Relaxed point defects in Mg2Cu3In3Si4S16 (P-4)

Each is one defect in a periodic cell, named by the atoms that it adds and removes. Nearby atoms may have rearranged, and its site needn't be the most stable one. Unless it was free, the lattice is the bulk crystal's, which may come from another functional.

Si in place of one Cu atom (Cu11In12Mg8S64Si17, charge +3), loosely relaxed in r2SCAN:
112
Lattice="11.3162 0 0 0 11.3162 0 0 0 19.4008" pbc="T T T"
Mg 5.658 0.001 0.017
Mg 8.475 2.835 0.002
Mg 2.842 8.482 0.002
S 1.293 1.538 1.381
S 6.944 1.533 1.409
S 4.384 4.118 1.402
S 10.032 4.13 1.377
S 1.285 7.187 1.377
S 6.933 7.198 1.402
S 4.373 9.784 1.409
S 10.025 9.779 1.38
Si 0.005 2.837 2.448
Si 11.312 8.48 2.447
Si 5.666 2.829 2.492
Si 5.651 8.488 2.492
S 9.932 1.621 3.546
S 1.385 9.696 3.546
S 4.297 1.626 3.639
S 7.04 4.039 3.606
S 1.375 4.051 3.563
S 4.279 7.278 3.605
S 9.942 7.266 3.563
S 7.021 9.69 3.639
In 0.001 0.001 4.761
In 0.001 5.659 4.837
In 5.658 0 4.902
Cu 8.513 2.832 4.882
Cu 2.808 2.853 4.888
In 5.658 5.658 4.861
Cu 2.804 8.486 4.881
Cu 8.51 8.465 4.89
S 1.523 1.43 6.214
S 4.029 4.303 6.222
S 9.749 4.253 6.221
S 7.289 7.012 6.221
S 1.569 7.066 6.221
S 9.795 9.887 6.213
S 7.37 1.352 6.254
S 3.947 9.964 6.254
Si 2.805 0.121 7.232
Si 8.513 11.196 7.231
Si 8.514 5.626 7.257
Si 2.804 5.692 7.256
S 4.216 1.216 8.373
S 7.107 4.434 8.363
S 1.431 4.473 8.378
S 9.889 6.846 8.378
S 4.212 6.884 8.361
S 7.103 10.103 8.375
S 9.921 1.147 8.49
S 1.398 10.169 8.489
In 2.945 2.948 9.555
In 8.375 8.37 9.557
Si 0.003 0.001 9.696
Cu 5.659 0.002 9.691
Cu 0.002 5.66 9.707
Cu 5.66 5.661 9.691
In 8.373 2.938 9.841
In 2.949 8.378 9.841
S 1.143 1.397 10.909
S 10.176 9.922 10.909
S 6.846 1.432 11.024
S 4.433 4.218 11.04
S 10.099 4.214 11.03
S 1.222 7.102 11.03
S 6.887 7.102 11.041
S 4.474 9.886 11.025
Si 5.625 2.807 12.139
Si 5.694 8.511 12.141
Si 11.195 2.802 12.167
Si 0.124 8.515 12.164
S 1.356 3.944 13.14
S 9.964 7.376 13.141
S 9.886 1.523 13.19
S 4.253 1.569 13.176
S 7.011 4.029 13.182
S 4.308 7.289 13.182
S 7.068 9.749 13.176
S 1.431 9.795 13.19
Cu 2.831 2.802 14.512
Cu 8.465 2.81 14.507
In 0.002 5.66 14.483
In 5.658 5.658 14.541
Cu 2.853 8.509 14.505
Cu 8.489 8.515 14.512
In 0.003 0.003 14.638
In 5.658 0 14.557
S 7.264 1.376 15.834
S 4.04 4.275 15.795
S 9.696 4.3 15.756
S 1.623 7.02 15.756
S 7.279 7.041 15.794
S 4.054 9.94 15.835
S 1.619 1.388 15.857
S 9.7 9.933 15.855
Si 8.479 0.006 16.947
Si 2.826 5.65 16.901
Si 8.491 5.667 16.902
Si 2.839 11.312 16.946
S 4.129 1.285 18.02
S 9.777 1.294 18.014
S 1.534 4.373 17.987
S 7.203 4.383 17.99
S 4.114 6.935 17.989
S 9.784 6.944 17.988
S 1.541 10.022 18.012
S 7.188 10.033 18.02
Mg 0.002 0 19.395
Mg 2.834 2.842 19.395
Mg 0.001 5.658 19.379
Mg 5.658 5.659 19.393
Mg 8.482 8.475 19.396

Si in place of one Cu atom (Cu11In12Mg8S64Si17, charge +2, atomic moments summing to 0.6 μB), loosely relaxed in r2SCAN:
112
Lattice="11.3162 0 0 0 11.3162 0 0 0 19.4008" pbc="T T T"
Mg 0.002 0 0.003
Mg 8.476 2.824 -0.001
Mg 5.659 5.659 0.014
Mg 2.842 8.493 -0.001
S 1.296 1.544 1.375
S 6.941 1.523 1.397
S 4.386 4.108 1.411
S 10.033 4.121 1.369
S 1.285 7.196 1.369
S 6.931 7.209 1.411
S 4.376 9.794 1.397
S 10.022 9.773 1.375
Si 0.004 2.834 2.452
Si 5.668 2.811 2.498
Si 5.649 8.506 2.498
Si 11.313 8.483 2.453
S 9.939 1.601 3.536
S 1.378 9.716 3.536
S 4.304 1.611 3.644
S 7.042 4.022 3.602
S 1.373 4.052 3.558
S 4.276 7.294 3.602
S 9.944 7.265 3.558
S 7.013 9.706 3.643
In 0.001 0.001 4.806
In 0.001 5.659 4.848
In 5.659 5.658 4.846
Cu 2.809 2.848 4.882
Cu 8.514 2.8 4.878
Cu 2.803 8.516 4.877
Cu 8.508 8.469 4.882
In 5.658 0 4.954
S 1.526 1.44 6.219
S 9.745 4.234 6.199
S 4.027 4.323 6.197
S 7.29 6.994 6.196
S 1.572 7.083 6.199
S 9.792 9.877 6.219
S 7.382 1.334 6.273
S 3.934 9.983 6.273
Si 8.506 5.602 7.244
Si 2.812 5.715 7.244
Si 2.792 0.135 7.281
Si 8.526 11.182 7.279
S 1.456 4.486 8.346
S 9.863 6.83 8.345
S 4.221 1.253 8.373
S 7.118 4.409 8.364
S 4.201 6.909 8.363
S 7.097 10.065 8.373
S 9.929 1.097 8.528
S 1.388 10.219 8.529
In 2.985 3.023 9.598
Cu 5.66 5.66 9.644
In 8.334 8.294 9.597
Cu 5.659 0.001 9.677
Cu 0.001 5.658 9.662
In 8.441 2.891 9.803
In 2.878 8.426 9.803
Si 0.001 0.001 9.919
S 1.317 1.597 10.897
S 10.002 9.72 10.896
S 6.859 1.444 11.012
S 10.117 4.234 11.014
S 1.202 7.083 11.014
S 4.46 9.874 11.011
S 4.49 4.273 11.061
S 6.829 7.047 11.062
Si 5.661 2.83 12.13
Si 11.306 2.867 12.124
Si 0.012 8.45 12.123
Si 5.658 8.49 12.132
S 9.966 1.572 13.126
S 1.352 9.745 13.125
S 4.279 1.602 13.176
S 1.388 4.038 13.183
S 7.047 4.026 13.206
S 4.273 7.291 13.205
S 9.931 7.28 13.183
S 7.043 9.717 13.176
In 5.657 -0.001 14.528
Cu 2.842 2.817 14.511
Cu 8.521 2.794 14.487
In 0.002 5.659 14.54
In 5.659 5.658 14.52
Cu 2.797 8.522 14.486
Cu 8.478 8.501 14.511
In 0.003 0.002 14.568
S 1.608 1.388 15.828
S 7.29 1.362 15.803
S 4.045 4.292 15.809
S 9.705 4.276 15.807
S 1.614 7.042 15.807
S 7.274 7.026 15.807
S 9.71 9.934 15.827
S 4.029 9.951 15.804
Si 2.835 0.011 16.923
Si 2.836 5.668 16.914
Si 8.484 5.651 16.913
Si 8.485 11.307 16.927
S 4.129 1.293 18.006
S 9.772 1.276 18.017
S 1.547 4.381 18.001
S 7.192 4.375 18.011
S 4.128 6.944 18.011
S 9.772 6.936 18.002
S 1.549 10.043 18.015
S 7.188 10.025 18.006
Mg 5.659 0.001 19.398
Mg 2.842 2.842 19.395
Mg 0.002 5.658 19.383
Mg 8.476 8.476 19.395

Si in place of one Mg atom (Cu12In12Mg7S64Si17, charge +1, atomic moments summing to 0.6 μB), loosely relaxed in r2SCAN:
112
Lattice="11.3162 0 0 0 11.3162 0 0 0 19.4008" pbc="T T T"
Si 11.31 0.018 0.023
Mg -0.001 5.659 0.039
Mg 2.844 8.498 0.005
S 1.215 1.485 1.306
S 6.925 1.529 1.35
S 10.13 9.826 1.299
S 4.375 4.122 1.387
S 10.01 4.092 1.379
S 1.314 7.213 1.383
S 6.949 7.2 1.383
S 4.394 9.787 1.353
Si 5.651 2.814 2.475
Si 11.245 2.795 2.503
Si 0.079 8.51 2.504
Si 5.67 8.501 2.477
S 4.278 1.581 3.547
S 1.347 3.987 3.53
S 9.973 7.325 3.533
S 7.042 9.736 3.549
S 9.918 1.549 3.585
S 7.019 4.028 3.569
S 4.299 7.287 3.566
S 1.4 9.759 3.59
In 5.659 -0.001 4.902
Cu 2.826 2.803 4.856
Cu 8.472 2.813 4.885
In 0 5.655 4.875
In 5.657 5.658 4.883
Cu 2.848 8.499 4.887
Cu 8.493 8.512 4.857
In 0.001 11.314 4.977
S 1.624 1.389 6.229
S 7.264 1.368 6.219
S 4.033 4.278 6.169
S 9.697 4.279 6.179
S 1.62 7.032 6.177
S 7.286 7.032 6.167
S 4.052 9.949 6.22
S 9.694 9.926 6.231
Si 2.842 0.007 7.317
Si 2.831 5.654 7.273
Si 8.487 5.659 7.276
Si 8.474 11.309 7.315
S 4.216 1.224 8.399
S 9.852 1.212 8.392
S 1.46 4.441 8.368
S 7.108 4.448 8.369
S 4.208 6.863 8.369
S 9.857 6.872 8.371
S 1.464 10.102 8.392
S 7.101 10.092 8.399
Cu 0.001 0 9.698
In 2.836 2.842 9.701
In 8.472 2.834 9.696
Cu 0.002 5.657 9.673
Cu 5.66 5.655 9.699
In 2.842 8.479 9.695
In 8.479 8.472 9.702
Cu 5.658 11.315 9.72
S 1.214 1.465 11.011
S 6.874 1.456 11.031
S 4.449 4.206 11.035
S 10.09 4.218 11
S 1.226 7.099 11.002
S 6.866 7.108 11.036
S 4.439 9.858 11.031
S 10.101 9.851 11.01
Si 5.662 2.827 12.123
Si 11.307 2.845 12.08
Si 0.008 8.473 12.08
Si 5.653 8.487 12.123
S 4.282 1.619 13.225
S 9.926 1.627 13.17
S 7.034 4.029 13.234
S 1.365 4.056 13.181
S 4.278 7.289 13.236
S 9.949 7.262 13.179
S 1.39 9.692 13.17
S 7.027 9.698 13.228
In 11.313 -0.001 14.417
In 5.654 -0.001 14.535
Cu 8.51 2.822 14.54
Cu 2.817 2.851 14.505
In 5.661 5.661 14.514
In 11.312 5.658 14.499
Cu 2.801 8.494 14.543
Cu 8.497 8.467 14.503
S 1.543 1.41 15.806
S 4.029 4.304 15.833
S 7.286 7.019 15.835
S 9.769 9.907 15.806
S 7.331 1.343 15.874
S 9.734 4.272 15.853
S 1.578 7.042 15.854
S 3.97 9.977 15.883
Si 2.785 0.094 16.899
Si 8.5 5.646 16.921
Si 2.813 5.671 16.924
Si 8.525 11.233 16.887
S 4.097 1.316 18.016
S 1.528 4.392 18.042
S 7.204 4.366 18.02
S 9.787 6.924 18.04
S 4.109 6.953 18.022
S 7.224 10.005 18.013
S 9.856 1.181 18.085
S 1.451 10.161 18.121
Mg 5.66 -0.001 19.354
Mg 8.471 2.819 19.399
Mg 2.838 2.867 19.395
Mg 5.66 5.661 19.398
Mg 8.488 8.458 19.393

Si in place of one In atom (Cu12In11Mg8S64Si17, charge +1), relaxed in r2SCAN:
112
Lattice="11.3162 0 0 0 11.3162 0 0 0 19.4008" pbc="T T T"
Mg 5.655 0.001 0.023
Mg 2.846 2.826 0.001
Mg 8.477 2.801 0.02
Mg 5.655 5.659 0.03
Mg 2.832 8.519 0.018
Mg 8.462 8.494 0.002
Mg 11.313 5.659 0.166
S 1.343 1.463 1.393
S 6.962 1.507 1.434
S 4.394 4.093 1.412
S 6.914 7.227 1.412
S 4.345 9.813 1.434
S 9.967 9.855 1.394
S 10.051 3.985 1.498
S 1.259 7.333 1.497
Si 0.109 2.743 2.522
Si 5.677 2.81 2.512
Si 5.63 8.509 2.511
Si 11.2 8.573 2.521
S 4.304 1.592 3.615
S 7.045 4.043 3.599
S 1.409 4.053 3.57
S 4.26 7.282 3.603
S 9.898 7.266 3.569
S 7.007 9.726 3.614
S 10.153 1.466 3.789
S 1.157 9.853 3.787
Si 11.313 0.002 4.913
Cu 2.804 2.812 4.866
Cu 8.491 2.822 4.922
In 5.653 5.662 4.914
In 11.314 5.661 4.872
Cu 2.802 8.512 4.916
Cu 8.5 8.504 4.862
In 5.655 0 4.954
S 1.465 1.168 6.026
S 9.845 10.152 6.025
S 7.267 1.422 6.236
S 4.028 4.257 6.209
S 9.717 4.299 6.198
S 1.595 7.019 6.198
S 7.282 7.061 6.21
S 4.042 9.897 6.237
Si 8.563 0.113 7.287
Si 2.81 5.636 7.293
Si 8.504 5.683 7.293
Si 2.749 11.207 7.288
S 4.085 1.203 8.298
S 7.23 10.117 8.3
S 9.921 1.284 8.406
S 1.426 4.419 8.367
S 7.134 4.463 8.376
S 4.183 6.855 8.375
S 9.888 6.9 8.367
S 1.392 10.036 8.406
Cu 5.657 0.005 9.579
Cu 11.314 0.002 9.728
In 2.804 2.835 9.72
In 8.485 2.863 9.737
Cu 0 5.661 9.696
Cu 5.659 5.659 9.685
In 2.832 8.458 9.734
In 8.511 8.485 9.722
S 1.218 1.451 11.041
S 6.837 1.457 10.96
S 4.435 4.206 11
S 10.107 4.219 11.037
S 1.209 7.101 11.038
S 6.881 7.113 11
S 4.48 9.864 10.958
S 10.098 9.87 11.043
Si 0.002 2.835 12.127
Si 5.647 2.828 12.096
Si 0 8.486 12.128
Si 5.671 8.493 12.094
S 4.277 1.619 13.194
S 9.938 1.621 13.207
S 1.38 4.046 13.215
S 7.022 4.04 13.193
S 4.298 7.281 13.193
S 9.941 7.273 13.215
S 1.381 9.698 13.209
S 7.04 9.702 13.195
In 0.001 0.002 14.517
In 5.658 0.002 14.501
Cu 2.844 2.842 14.537
Cu 8.486 2.844 14.526
In 0 5.658 14.53
In 5.657 5.658 14.531
Cu 2.838 8.478 14.526
Cu 8.479 8.48 14.538
S 1.612 1.377 15.837
S 7.26 1.372 15.826
S 4.056 9.948 15.829
S 9.705 9.947 15.839
S 4.037 4.304 15.871
S 9.716 4.284 15.855
S 1.602 7.037 15.851
S 7.279 7.016 15.867
Si 2.836 0.003 16.917
Si 8.478 0.004 16.917
Si 8.501 5.644 16.962
Si 2.814 5.678 16.961
S 4.125 1.279 18.028
S 9.768 1.292 18.017
S 1.545 10.03 18.014
S 7.188 10.044 18.028
S 1.531 4.422 18.115
S 7.204 4.37 18.066
S 9.781 6.899 18.118
S 4.11 6.952 18.068
Mg 11.313 0.001 19.361

In in place of one S atom (Cu12In13Mg8S63Si16, charge +1), loosely relaxed in r2SCAN:
112
Lattice="11.3162 0 0 0 11.3162 0 0 0 19.4008" pbc="T T T"
Mg 2.846 8.488 0.008
Mg 8.512 8.499 0.004
S 6.957 1.457 1.315
S 10.12 4.085 1.304
S 1.362 1.498 1.384
S 4.412 4.093 1.364
S 1.314 7.169 1.381
S 6.948 7.203 1.354
S 4.369 9.77 1.433
S 10.079 9.763 1.403
Si 0.057 2.806 2.423
Si 5.793 2.852 2.383
Si 0.034 8.449 2.481
Si 5.675 8.46 2.487
S 7.284 4.082 3.261
S 9.997 1.609 3.535
S 1.4 4.066 3.535
S 7.088 9.687 3.545
S 4.378 7.226 3.636
S 9.97 7.237 3.578
S 1.403 9.629 3.632
S 4.484 1.704 3.683
Cu 2.634 2.488 4.582
Cu 8.497 2.859 4.783
In 5.883 5.509 4.755
In 11.299 11.266 4.832
In 11.301 5.626 4.917
Cu 2.862 8.391 4.921
Cu 8.543 8.49 4.884
In 5.748 11.226 4.9
S 7.309 1.405 6.141
S 1.547 1.407 6.194
S 9.664 4.268 6.211
S 1.692 6.856 6.213
S 7.292 7.048 6.161
S 4.028 9.981 6.206
S 9.715 9.963 6.227
In 4.429 3.783 6.473
Si 8.506 0.05 7.294
Si 2.832 0.064 7.26
Si 8.459 5.681 7.273
Si 2.695 5.459 7.511
S 4.186 1.435 8.296
S 7.093 10.17 8.35
S 9.856 1.278 8.387
S 7.054 4.457 8.378
S 4.103 6.8 8.436
S 9.811 6.876 8.407
S 1.497 10.213 8.419
S 1.224 4.39 8.601
Cu 5.618 0.102 9.63
Cu 11.271 0.039 9.709
In 8.448 2.842 9.733
Cu 5.628 5.687 9.729
In 2.803 8.497 9.708
In 8.448 8.533 9.684
Cu 11.155 5.707 9.832
In 2.712 2.87 9.88
S 4.433 9.916 10.947
S 6.831 1.47 11.019
S 1.172 7.15 11.026
S 6.852 7.158 11.004
S 10.064 9.89 11.001
S 1.147 1.424 11.108
S 4.424 4.226 11.054
S 9.987 4.209 11.121
Si 5.632 2.84 12.141
Si 11.277 8.525 12.114
Si 5.641 8.55 12.079
Si 11.241 2.83 12.17
S 4.257 1.621 13.213
S 9.885 1.6 13.246
S 1.324 4.05 13.211
S 7.009 4.057 13.21
S 4.261 7.328 13.154
S 9.909 7.302 13.196
S 1.342 9.736 13.191
S 7.019 9.747 13.175
In 5.65 0.016 14.527
In 11.297 0.008 14.542
Cu 2.802 2.846 14.524
In 5.639 5.711 14.477
In 11.291 5.698 14.516
Cu 2.802 8.512 14.495
Cu 8.45 8.514 14.509
Cu 8.448 2.847 14.552
S 1.597 1.377 15.842
S 4.049 4.321 15.789
S 9.697 4.306 15.825
S 7.246 7.047 15.824
S 1.602 7.051 15.821
S 4.039 9.946 15.813
S 9.693 9.938 15.831
S 7.248 1.376 15.862
Si 2.833 5.676 16.897
Si 8.471 5.671 16.911
Si 2.824 11.312 16.911
Si 8.479 11.307 16.925
S 4.13 1.27 17.998
S 9.785 1.264 18.017
S 1.561 4.377 17.995
S 7.2 4.379 18.019
S 4.12 6.951 18.008
S 9.769 6.952 18.005
S 1.551 10.025 18.024
S 7.202 10.005 18.015
Mg 0.029 5.681 19.341
Mg 2.854 2.826 19.361
Mg 8.497 2.818 19.375
Mg 5.66 5.667 19.377
Mg 0.019 11.31 19.394
Mg 5.628 11.256 19.364

In in place of one S atom (Cu12In13Mg8S63Si16, charge +3), loosely relaxed in r2SCAN:
112
Lattice="11.3162 0 0 0 11.3162 0 0 0 19.4008" pbc="T T T"
Mg 8.495 8.507 0.046
S 6.939 1.484 1.348
S 10.044 4.086 1.349
S 1.322 1.509 1.365
S 4.394 4.114 1.377
S 1.297 7.186 1.378
S 6.898 7.215 1.409
S 4.325 9.814 1.391
S 10.078 9.816 1.405
Si 0.019 2.798 2.416
Si 5.679 2.795 2.421
Si 0.026 8.487 2.455
Si 5.625 8.54 2.459
S 7.125 3.986 3.479
S 1.384 4.058 3.509
S 9.902 7.297 3.516
S 9.987 1.586 3.556
S 4.301 1.652 3.596
S 4.289 7.26 3.587
S 7.014 9.719 3.574
S 1.419 9.601 3.662
In 5.813 5.631 4.683
In 11.24 5.629 4.693
Cu 8.517 2.771 4.845
Cu 2.81 2.868 4.839
In 0.021 11.285 4.843
In 5.654 0.011 4.856
Cu 8.498 8.525 4.863
Cu 2.804 8.21 5.054
S 3.974 4.493 6.06
S 7.285 7.013 6.141
S 1.618 1.413 6.202
S 7.256 1.397 6.189
S 9.726 4.268 6.175
S 4.008 9.985 6.194
S 9.706 9.96 6.207
S 1.301 7.06 6.368
Si 3.209 6.317 6.7
Si 2.833 0.029 7.32
Si 8.469 0.022 7.251
Si 8.466 5.649 7.256
In 0.642 3.53 8.235
S 7.093 4.406 8.31
S 9.814 6.912 8.335
S 9.842 1.247 8.397
S 4.204 1.305 8.367
S 4.229 6.959 8.398
S 1.436 10.134 8.373
S 7.101 10.174 8.399
Cu 5.684 5.616 9.644
Cu 5.619 0.091 9.747
In 8.403 2.817 9.709
In 2.78 8.539 9.718
In 8.428 8.519 9.701
Cu 11.214 11.202 9.653
Cu 10.931 5.87 9.948
In 3.401 1.973 10.626
S 1.035 1.526 10.843
S 4.489 4.191 11.013
S 10.017 4.179 11.041
S 1.209 7.085 10.994
S 6.831 7.101 10.966
S 10.059 9.832 11.034
S 4.427 9.875 11.017
S 6.886 1.48 11.108
Si 5.644 8.47 12.104
Si 11.302 8.464 12.116
Si 11.284 2.849 12.172
Si 5.792 2.981 12.193
S 9.928 1.613 13.22
S 4.326 1.714 13.188
S 1.368 4.073 13.166
S 9.936 7.23 13.179
S 4.269 7.256 13.171
S 1.369 9.7 13.154
S 7.042 9.682 13.153
S 7.134 4.145 13.288
Cu 2.804 2.865 14.512
Cu 2.807 8.474 14.483
Cu 8.495 8.469 14.494
In 5.685 11.252 14.528
In 11.313 11.29 14.526
Cu 8.527 2.83 14.589
In 5.654 5.724 14.583
In 11.312 5.666 14.568
S 1.609 1.372 15.79
S 7.253 1.358 15.813
S 4.05 4.296 15.816
S 1.61 7.043 15.829
S 4.027 9.936 15.779
S 9.701 9.924 15.809
S 9.732 4.296 15.887
S 7.285 7.065 15.857
Si 2.832 0.007 16.891
Si 2.83 5.666 16.92
Si 8.484 11.295 16.909
Si 8.49 5.676 16.953
S 4.133 1.286 17.97
S 9.773 1.276 17.983
S 1.551 4.373 18.008
S 7.186 4.38 18.011
S 4.125 6.954 18
S 1.544 10.033 17.974
S 7.205 10.01 18.013
S 9.769 6.96 18.056
Mg 0.016 0.008 19.348
Mg 2.852 2.824 19.368
Mg 8.471 2.807 19.364
Mg 0.006 5.651 19.378
Mg 5.654 5.668 19.38
Mg 2.822 8.493 19.37
Mg 5.638 11.291 19.351

In in place of one S atom (Cu12In13Mg8S63Si16, charge -1), loosely relaxed in r2SCAN:
112
Lattice="11.3162 0 0 0 11.3162 0 0 0 19.4008" pbc="T T T"
Mg 0.021 5.686 0.003
Mg 5.687 5.688 0.018
Mg 2.871 8.505 0.01
S 6.982 1.538 1.343
S 10.039 9.831 1.335
S 1.312 1.554 1.357
S 4.411 4.116 1.357
S 10.069 4.124 1.363
S 1.29 7.247 1.373
S 6.993 7.238 1.36
S 4.427 9.813 1.35
Si 0.011 8.565 2.448
Si 0.039 2.843 2.468
Si 5.709 2.834 2.45
Si 5.716 8.536 2.458
S 4.349 1.613 3.547
S 7.091 4.078 3.488
S 4.347 7.311 3.513
S 9.955 7.344 3.528
S 1.387 9.815 3.495
S 9.993 1.622 3.567
S 1.396 4.06 3.563
S 7.067 9.757 3.573
Cu 2.878 8.597 4.746
Cu 8.51 2.855 4.82
In 5.704 5.679 4.835
In 0.07 5.778 4.82
In 5.7 0.038 4.929
In 0.062 0.055 4.93
Cu 2.9 2.853 4.85
Cu 8.525 8.539 4.883
S 1.722 7.129 6.024
S 4.137 4.306 6.118
S 9.701 4.383 6.081
S 1.688 1.429 6.232
S 7.334 1.426 6.197
S 7.29 7.069 6.18
S 4.054 9.96 6.151
S 9.747 9.984 6.215
Si 2.737 5.572 7.183
Si 2.911 0.017 7.331
Si 8.523 0.039 7.304
Si 8.484 5.695 7.28
In 0.707 4.266 8.29
S 4.304 1.15 8.409
S 9.882 1.227 8.448
S 7.149 4.452 8.381
S 4.146 6.786 8.358
S 9.815 6.943 8.401
S 1.482 10.135 8.39
S 7.109 10.153 8.358
In 2.752 2.85 9.59
In 2.807 8.413 9.63
Cu 5.621 5.623 9.693
In 8.413 8.532 9.697
Cu 0.038 0.019 9.772
In 8.472 2.831 9.76
Cu 5.66 11.261 9.764
Cu 10.836 5.749 10.021
S 1.16 7.036 10.984
S 6.851 7.094 11.002
S 4.4 9.8 11.009
S 10.095 9.829 11.019
S 6.882 1.416 11.06
S 4.47 4.168 11.05
S 1.21 1.334 11.232
S 9.929 4.137 11.308
Si 5.652 2.815 12.118
Si 5.626 8.447 12.099
Si 11.292 8.429 12.09
Si 11.289 2.721 12.203
S 4.276 1.592 13.215
S 1.352 3.994 13.242
S 4.267 7.232 13.209
S 9.922 7.242 13.218
S 1.368 9.609 13.197
S 7.007 9.66 13.195
S 9.89 1.556 13.318
S 7.031 3.992 13.262
Cu 2.836 2.806 14.542
In 5.651 5.621 14.5
In 11.309 5.622 14.513
Cu 2.832 8.445 14.539
Cu 8.466 8.467 14.526
In 0.016 11.252 14.479
In 5.652 11.298 14.489
Cu 8.46 2.802 14.602
S 1.601 1.325 15.822
S 1.598 7.002 15.847
S 7.249 7.006 15.837
S 4.055 9.922 15.828
S 9.706 9.912 15.833
S 7.228 1.337 15.869
S 4.049 4.272 15.853
S 9.707 4.272 15.865
Si 2.833 5.647 16.931
Si 8.488 5.656 16.925
Si 2.834 11.293 16.909
Si 8.492 11.292 16.908
S 4.119 1.273 18
S 9.783 1.274 17.993
S 1.548 4.375 18.045
S 7.209 4.385 18.046
S 4.123 6.932 18.033
S 9.79 6.94 18.01
S 1.556 10.019 18.029
S 7.206 10.013 18.01
Mg 0.03 0.029 19.369
Mg 5.691 0.023 19.359
Mg 2.863 2.832 19.39
Mg 8.526 2.835 19.383
Mg 8.527 8.505 19.373

In in place of one S atom (Cu12In13Mg8S63Si16, charge -3), loosely relaxed in r2SCAN:
112
Lattice="11.3162 0 0 0 11.3162 0 0 0 19.4008" pbc="T T T"
Mg 5.687 5.65 0.003
Mg 2.851 8.462 0.048
Mg 8.579 2.847 0.06
Mg 0.024 11.27 0.169
S 6.992 1.477 1.244
S 4.46 9.805 1.246
S 4.402 4.068 1.306
S 6.997 7.198 1.318
S 1.31 1.581 1.439
S 10.139 4.143 1.41
S 1.279 7.158 1.363
S 10.024 9.674 1.429
Si 5.754 2.8 2.369
Si 5.697 8.498 2.402
Si 0.059 2.874 2.593
Si 0.003 8.386 2.555
S 7.104 4.07 3.312
S 4.373 1.478 3.367
S 4.3 7.283 3.352
S 1.383 9.747 3.454
S 7.061 9.697 3.532
S 9.968 1.623 3.596
S 1.4 4.016 3.788
S 10.084 7.168 3.754
Cu 2.766 2.38 4.65
Cu 2.917 8.528 4.653
Cu 8.34 2.824 4.752
Cu 8.513 8.427 4.843
In 11.301 11.243 4.873
In 5.655 11.267 4.87
In 5.44 5.55 4.969
In 0.103 5.564 5.459
S 1.782 7.259 6.107
S 4.062 9.857 6.124
S 1.607 1.221 6.207
S 7.234 1.38 6.165
S 9.359 4.31 6.19
S 7.15 7.17 6.177
S 9.655 9.946 6.191
In 4.253 3.506 6.578
Si 8.473 0.033 7.275
Si 2.852 5.726 7.252
Si 8.244 5.764 7.262
Si 2.842 11.157 7.32
S 1.005 4.704 7.91
S 9.83 1.231 8.392
S 9.676 6.88 8.406
S 1.381 9.995 8.379
S 7.087 10.144 8.369
S 4.095 0.957 8.519
S 6.906 4.534 8.458
S 4.111 6.871 8.626
In 2.896 3.31 9.492
In 8.441 2.919 9.622
Cu 11.221 5.698 9.628
Cu 0.034 0.038 9.688
In 8.435 8.558 9.696
In 2.816 8.552 9.806
Cu 5.698 11.272 9.766
Cu 5.602 5.699 9.942
S 1.252 1.516 10.928
S 6.835 1.555 10.969
S 10.081 4.204 11.002
S 1.152 7.082 11.015
S 10.101 9.865 11.016
S 6.883 7.225 11.118
S 4.436 9.963 11.15
S 4.563 4.48 11.598
Si 0.004 2.769 12.016
Si 11.275 8.451 12.096
Si 5.774 2.913 12.234
Si 5.674 8.603 12.192
S 9.942 1.571 13.164
S 1.339 3.991 13.188
S 9.916 7.271 13.244
S 1.36 9.668 13.175
S 4.387 1.648 13.293
S 7.279 3.941 13.346
S 4.312 7.437 13.318
S 7.086 9.778 13.287
In 5.632 5.553 14.25
In 0.01 11.308 14.444
Cu 2.815 2.816 14.519
In 0.006 5.622 14.473
In 5.693 0.032 14.602
Cu 8.66 2.728 14.648
Cu 2.773 8.543 14.592
Cu 8.473 8.472 14.588
S 1.583 1.349 15.816
S 4.063 4.302 15.781
S 7.246 6.917 15.767
S 1.595 7.014 15.83
S 9.774 9.935 15.838
S 7.343 1.361 15.934
S 9.812 4.254 15.914
S 4.042 9.962 15.885
Si 2.802 0.012 16.943
Si 8.498 5.628 16.894
Si 2.86 5.658 16.89
Si 8.568 11.281 16.964
S 4.104 1.322 17.98
S 1.572 4.37 17.992
S 4.125 6.931 18.024
S 9.791 6.931 17.976
S 7.244 9.97 17.97
S 9.842 1.216 18.117
S 7.258 4.354 18.056
S 1.553 10.056 18.099
Mg 5.696 0.006 19.263
Mg 2.82 2.826 19.399
Mg 0.024 5.657 19.356
Mg 8.526 8.457 19.375
